Relaxed crystal structures

Mg2HgO3 (P-3m1), relaxed in r2SCAN:
{"group": "P-3m1", "cell": {"a": 3.087, "c": 7.917}, "sites": [["Mg", "2d", "1/3", "2/3", 0.3483], ["Hg", "1a", 0, 0, 0], ["O", "1b", 0, 0, 0.5], ["O", "2d", "1/3", "2/3", 0.7922]]}

Ca2CdO3 (P-3m1), relaxed in r2SCAN:
{"group": "P-3m1", "cell": {"a": 3.384, "c": 8.144}, "sites": [["Ca", "2d", "1/3", "2/3", 0.3299], ["Cd", "1a", 0, 0, 0], ["O", "1b", 0, 0, 0.5], ["O", "2d", "1/3", "2/3", 0.8332]]}

Ca2ZnO3 (P-3m1), relaxed in r2SCAN:
{"group": "P-3m1", "cell": {"a": 3.283, "c": 7.868}, "sites": [["Ca", "2d", "1/3", "2/3", 0.321], ["Zn", "1a", 0, 0, 0], ["O", "1b", 0, 0, 0.5], ["O", "2d", "1/3", "2/3", 0.8531]]}
